Relaxed structures: P63/mmc CrSb(10-11) on Pm-3m TlBr(110)

4 cells of CrSb(10-11) on 5 of TlBr(110), with [11-2-3] along [1-11]; the film is strained by +2.3% and −1.3% in the plane and −0.5% along its normal. The learned potential PET-MAD placed the film on the substrate, for up to three pairs of terminations. DFT then relaxed up to 6 Å on each side of the interface, with the rest of the substrate held and the rest of the film rigid, and the same atoms of each slab alone.

The interface (35 Br, 32 Cr, 32 Sb and 35 Tl atoms), relaxed in r2SCAN+rVV10:
134
Lattice="3.9523 5.5893 0 -11.8568 11.1787 0 0 0 43.2" pbc="T T F"
Br -1.994 2.802 6.819
Br 1.959 2.802 6.819
Tl -3.969 5.584 6.814
Tl -0.016 5.584 6.814
Tl 3.936 5.584 6.814
Br -5.946 8.392 6.819
Br -1.994 8.392 6.819
Tl -7.921 11.173 6.814
Tl -3.969 11.173 6.814
Br -5.946 13.981 6.819
Tl -0.005 2.798 9.565
Br -1.987 5.594 9.556
Br 1.966 5.594 9.556
Tl -7.91 8.387 9.565
Tl -3.958 8.387 9.565
Tl -0.005 8.387 9.565
Br -9.891 11.183 9.556
Br -5.939 11.183 9.556
Br -1.987 11.183 9.556
Tl -7.91 13.976 9.565
Tl 0 0 12.437
Br -1.976 2.795 12.437
Br 1.976 2.795 12.437
Tl -3.952 5.589 12.437
Tl 0 5.589 12.437
Br -5.928 8.384 12.437
Br -1.976 8.384 12.437
Tl -7.904 11.179 12.437
Tl -3.952 11.179 12.437
Br -5.928 13.973 12.437
Tl 0 2.795 15.231
Br -5.928 5.589 15.231
Br -1.976 5.589 15.231
Br 1.976 5.589 15.231
Tl -7.904 8.384 15.231
Tl -3.952 8.384 15.231
Tl 0 8.384 15.231
Br -9.881 11.179 15.231
Br -5.928 11.179 15.231
Tl -7.904 13.973 15.231
Tl 0 0 18.026
Br -1.976 2.795 18.026
Br 1.976 2.795 18.026
Tl -3.952 5.589 18.026
Tl 0 5.589 18.026
Br -5.928 8.384 18.026
Br -1.976 8.384 18.026
Tl -7.904 11.179 18.026
Tl -3.952 11.179 18.026
Br -5.928 13.973 18.026
Tl -7.914 8.449 20.611
Br -1.987 5.62 20.746
Br -2.013 11.196 20.693
Br 1.976 5.673 20.839
Tl -3.907 8.143 20.827
Tl 0.029 8.393 20.827
Br -5.938 10.982 20.788
Br -9.898 11.2 20.761
Tl -7.923 14.115 20.777
Tl 0.075 2.889 20.904
Tl -3.874 11.038 23.23
Br -5.83 13.527 23.318
Br -9.609 13.938 23.637
Tl -8.285 10.975 23.725
Br -0.871 4.376 24.023
Br -4.459 5.51 24.014
Tl 1.142 7.012 24.074
Tl -2.207 8.105 24.221
Tl -11.71 11.05 24.333
Br -5.907 8.802 24.396
Cr 1.191 4.018 25.594
Cr -6.348 6.632 25.605
Cr -2.562 5.389 25.714
Cr -6.6 13.916 25.654
Sb 0.666 8.582 26.905
Sb -3.211 9.983 26.87
Sb -7.234 11.461 26.87
Sb 0.643 1.642 26.953
Cr -5.796 9.017 27.054
Cr -9.788 10.394 27.14
Cr 2.058 6.191 27.157
Cr -1.842 7.582 27.176
Sb -8.316 7.933 27.276
Sb -8.438 14.968 27.339
Sb -0.465 5.194 27.459
Sb -4.346 6.613 27.485
Cr -5.088 11.202 28.603
Cr -1.163 2.814 28.684
Cr -1.136 9.804 28.666
Cr -9.053 12.595 28.651
Sb -5.787 8.815 29.865
Sb -9.735 10.235 29.935
Sb 2.111 6.048 29.954
Sb -1.827 7.452 29.962
Cr -4.367 13.414 30.095
Cr -8.335 14.824 30.119
Cr -0.425 5.032 30.172
Cr -4.367 6.432 30.179
Sb 0.985 2.613 30.405
Sb -2.971 4.013 30.413
Sb -2.968 10.993 30.394
Sb -6.916 12.395 30.38
Cr 0.301 7.242 31.67
Cr -3.651 8.639 31.67
Cr -7.604 10.037 31.67
Cr -11.556 11.434 31.67
Sb -0.44 4.883 32.919
Sb -4.393 6.281 32.919
Sb -4.393 13.267 32.919
Sb -8.345 14.665 32.919
Cr 0.992 2.455 33.169
Cr -2.96 3.853 33.169
Cr -2.96 10.839 33.169
Cr -6.912 12.237 33.169
Sb 2.425 7.014 33.419
Sb -1.527 8.411 33.419
Sb -5.48 9.809 33.419
Sb -9.432 11.206 33.419
Cr 1.684 4.655 34.668
Cr -2.269 6.053 34.668
Cr -6.221 7.45 34.668
Cr -6.221 14.437 34.668
Sb 0.942 2.297 35.918
Sb -3.01 3.694 35.918
Sb -3.01 10.681 35.918
Sb -6.962 12.078 35.918
Cr 2.375 6.855 36.168
Cr -1.577 8.253 36.168
Cr -5.529 9.65 36.168
Cr -9.482 11.047 36.168
Sb -0.145 5.825 36.418
Sb -4.097 7.222 36.418
Sb -8.049 8.619 36.418
Sb -8.049 15.606 36.418

The strained slab of P63/mmc CrSb(10-11) alone (32 Cr and 32 Sb atoms), relaxed in r2SCAN+rVV10:
64
Lattice="3.9523 5.5893 0 -11.8568 11.1787 0 0 0 24" pbc="T T F"
Cr 1.19 3.853 6.74
Cr -2.762 5.25 6.74
Cr -6.715 6.648 6.74
Cr -6.715 13.634 6.74
Sb 0.559 1.492 7.791
Sb 0.559 8.479 7.792
Sb -3.393 9.876 7.791
Sb -7.345 11.273 7.791
Cr 1.972 6.13 8.152
Cr -1.98 7.527 8.152
Cr -5.933 8.924 8.152
Cr -9.885 10.322 8.152
Sb -0.578 5.148 8.298
Sb -4.53 6.546 8.298
Sb -4.53 13.532 8.298
Sb -8.482 14.93 8.298
Cr -1.243 2.761 9.559
Cr -1.243 9.748 9.559
Cr -5.195 11.145 9.559
Cr -9.147 12.542 9.559
Sb 2.027 6.04 10.933
Sb -1.926 7.437 10.933
Sb -5.878 8.834 10.933
Sb -9.83 10.232 10.933
Cr -0.522 5.014 11.083
Cr -4.474 6.411 11.083
Cr -4.474 13.398 11.083
Cr -8.426 14.795 11.083
Sb 0.888 2.581 11.332
Sb -3.065 3.978 11.332
Sb -3.065 10.965 11.332
Sb -7.017 12.362 11.332
Cr 0.202 7.22 12.625
Cr -3.75 8.617 12.625
Cr -7.702 10.014 12.625
Cr -11.654 11.412 12.625
Sb -0.539 4.861 13.874
Sb -4.491 6.258 13.874
Sb -4.491 13.245 13.874
Sb -8.443 14.642 13.874
Cr 0.894 2.433 14.124
Cr -3.058 3.83 14.124
Cr -3.058 10.817 14.124
Cr -7.011 12.214 14.124
Sb 2.326 6.992 14.374
Sb -1.626 8.389 14.374
Sb -5.578 9.786 14.374
Sb -9.53 11.184 14.374
Cr 1.585 4.633 15.623
Cr -2.367 6.03 15.623
Cr -6.319 7.428 15.623
Cr -6.319 14.414 15.623
Sb 0.844 2.274 16.873
Sb -3.108 3.672 16.873
Sb -3.108 10.658 16.873
Sb -7.061 12.056 16.873
Cr 2.277 6.833 17.123
Cr -1.676 8.23 17.123
Cr -5.628 9.628 17.123
Cr -9.58 11.025 17.123
Sb -0.243 5.802 17.373
Sb -4.195 7.2 17.373
Sb -8.148 8.597 17.373
Sb -8.148 15.584 17.373

The interface (35 Br, 32 Cr, 32 Sb and 35 Tl atoms), relaxed in r2SCAN+rVV10:
134
Lattice="3.9523 5.5893 0 -11.8568 11.1787 0 0 0 44.8" pbc="T T F"
Br -1.994 2.802 7.131
Br 1.959 2.802 7.131
Tl -3.969 5.584 7.126
Tl -0.016 5.584 7.126
Tl 3.936 5.584 7.126
Br -5.946 8.392 7.131
Br -1.994 8.392 7.131
Tl -7.921 11.173 7.126
Tl -3.969 11.173 7.126
Br -5.946 13.981 7.131
Tl -0.005 2.798 9.877
Br -1.987 5.594 9.868
Br 1.966 5.594 9.868
Tl -7.91 8.387 9.877
Tl -3.958 8.387 9.877
Tl -0.005 8.387 9.877
Br -9.891 11.183 9.868
Br -5.939 11.183 9.868
Br -1.987 11.183 9.868
Tl -7.91 13.976 9.877
Tl 0 0 12.749
Br -1.976 2.795 12.749
Br 1.976 2.795 12.749
Tl -3.952 5.589 12.749
Tl 0 5.589 12.749
Br -5.928 8.384 12.749
Br -1.976 8.384 12.749
Tl -7.904 11.179 12.749
Tl -3.952 11.179 12.749
Br -5.928 13.973 12.749
Tl 0 2.795 15.543
Br -5.928 5.589 15.543
Br -1.976 5.589 15.543
Br 1.976 5.589 15.543
Tl -7.904 8.384 15.543
Tl -3.952 8.384 15.543
Tl 0 8.384 15.543
Br -9.881 11.179 15.543
Br -5.928 11.179 15.543
Tl -7.904 13.973 15.543
Tl 0 0 18.338
Br -1.976 2.795 18.338
Br 1.976 2.795 18.338
Tl -3.952 5.589 18.338
Tl 0 5.589 18.338
Br -5.928 8.384 18.338
Br -1.976 8.384 18.338
Tl -7.904 11.179 18.338
Tl -3.952 11.179 18.338
Br -5.928 13.973 18.338
Tl -0.086 8.409 21.045
Br -5.914 11.25 21.025
Br -2.007 11.181 21.024
Tl 0.025 2.726 21.095
Br -1.993 5.471 21.086
Br 2.042 5.558 21.093
Tl -7.836 8.411 21.068
Tl -3.958 8.448 21.082
Tl -7.867 13.822 21.332
Br -9.895 11.158 21.391
Tl 0.084 5.824 23.747
Br -5.866 8.62 23.709
Tl -4.138 5.846 23.817
Br -1.917 8.233 23.776
Tl -3.724 10.938 24.111
Br 1.901 2.732 24.446
Tl -0.355 0.38 24.49
Tl -8.475 10.366 24.454
Br -6.243 12.794 24.48
Br -2.038 3.606 24.564
Sb -7.371 15.217 26.932
Cr 1.924 2.937 26.998
Cr -2.038 4.231 27.036
Sb 0.532 5.399 26.966
Sb -3.475 6.715 26.984
Sb -7.39 8.157 26.993
Cr -6.044 12.736 27.025
Cr -2.118 11.296 27.178
Sb -0.696 8.977 27.395
Sb -4.667 10.333 27.382
Sb -0.595 1.948 27.458
Sb -8.562 11.778 27.458
Cr 2.631 5.143 28.649
Cr -1.337 6.535 28.61
Cr -5.28 7.92 28.649
Cr -9.231 9.342 28.633
Sb 1.917 2.744 29.814
Sb -2.033 4.155 29.84
Sb -5.988 12.533 29.824
Sb -2.026 11.144 29.934
Cr -0.62 8.734 30.134
Cr -4.568 10.129 30.126
Cr -0.617 1.737 30.151
Cr -8.52 11.527 30.15
Sb 0.787 6.335 30.365
Sb -3.148 7.725 30.371
Sb -7.109 9.123 30.366
Sb -11.055 10.52 30.373
Cr 0.106 3.959 31.614
Cr -3.835 5.357 31.638
Cr -3.864 12.352 31.634
Cr -7.804 13.738 31.616
Sb -0.629 1.617 32.901
Sb -0.629 8.603 32.901
Sb -4.581 10.001 32.901
Sb -8.533 11.398 32.901
Cr 0.804 6.175 33.151
Cr -3.148 7.573 33.151
Cr -7.101 8.97 33.151
Cr -7.101 15.957 33.151
Sb 2.236 3.747 33.401
Sb -1.716 5.145 33.401
Sb -5.668 6.542 33.401
Sb -5.668 13.529 33.401
Cr -2.457 2.786 34.651
Cr -2.457 9.773 34.651
Cr -6.409 11.17 34.651
Cr -10.362 12.567 34.651
Sb 0.754 6.017 35.9
Sb -3.198 7.414 35.9
Sb -7.151 8.811 35.9
Sb -7.151 15.798 35.9
Cr 2.187 3.589 36.15
Cr -1.766 4.986 36.15
Cr -5.718 6.383 36.15
Cr -5.718 13.37 36.15
Sb -0.333 2.558 36.4
Sb -0.333 9.545 36.4
Sb -4.285 10.942 36.4
Sb -8.238 12.339 36.4
Cr 2.878 5.789 37.649
Cr -1.074 7.186 37.649
Cr -5.026 8.583 37.649
Cr -8.979 9.981 37.649

The strained slab of P63/mmc CrSb(10-11) alone (32 Cr and 32 Sb atoms), relaxed in r2SCAN+rVV10:
64
Lattice="3.9523 5.5893 0 -11.8568 11.1787 0 0 0 24" pbc="T T F"
Sb 0.476 5.329 6.684
Sb -3.476 6.726 6.684
Sb -7.429 8.123 6.684
Sb -7.429 15.11 6.684
Cr 1.84 2.861 6.906
Cr -2.112 4.258 6.906
Cr -2.112 11.245 6.906
Cr -6.064 12.642 6.906
Sb -0.717 1.892 7.064
Sb -0.717 8.879 7.064
Sb -4.669 10.276 7.064
Sb -8.621 11.673 7.064
Cr 2.587 5.093 8.353
Cr -1.365 6.491 8.353
Cr -5.317 7.888 8.353
Cr -9.27 9.285 8.353
Sb 1.883 2.751 9.651
Sb -2.07 4.149 9.651
Sb -2.07 11.135 9.651
Sb -6.022 12.533 9.651
Cr -0.654 1.737 9.846
Cr -0.654 8.723 9.846
Cr -4.607 10.121 9.846
Cr -8.559 11.518 9.846
Sb 0.762 6.31 10.095
Sb -3.19 7.708 10.095
Sb -7.142 9.105 10.095
Sb -11.094 10.502 10.095
Cr 0.059 3.941 11.368
Cr -3.893 5.338 11.368
Cr -3.893 12.325 11.368
Cr -7.845 13.722 11.368
Sb -0.679 1.592 12.625
Sb -0.679 8.578 12.625
Sb -4.631 9.976 12.625
Sb -8.584 11.373 12.625
Cr 0.754 6.15 12.875
Cr -3.199 7.548 12.875
Cr -7.151 8.945 12.875
Cr -7.151 15.932 12.875
Sb 2.186 3.722 13.124
Sb -1.766 5.12 13.124
Sb -5.718 6.517 13.124
Sb -5.718 13.504 13.124
Cr -2.507 2.761 14.374
Cr -2.507 9.748 14.374
Cr -6.46 11.145 14.374
Cr -10.412 12.542 14.374
Sb 0.704 5.992 15.623
Sb -3.248 7.389 15.623
Sb -7.201 8.786 15.623
Sb -7.201 15.773 15.623
Cr 2.136 3.564 15.873
Cr -1.816 4.961 15.873
Cr -5.768 6.358 15.873
Cr -5.768 13.345 15.873
Sb -0.383 2.533 16.123
Sb -0.383 9.52 16.123
Sb -4.335 10.917 16.123
Sb -8.288 12.314 16.123
Cr 2.828 5.764 17.373
Cr -1.125 7.161 17.373
Cr -5.077 8.558 17.373
Cr -9.029 9.956 17.373
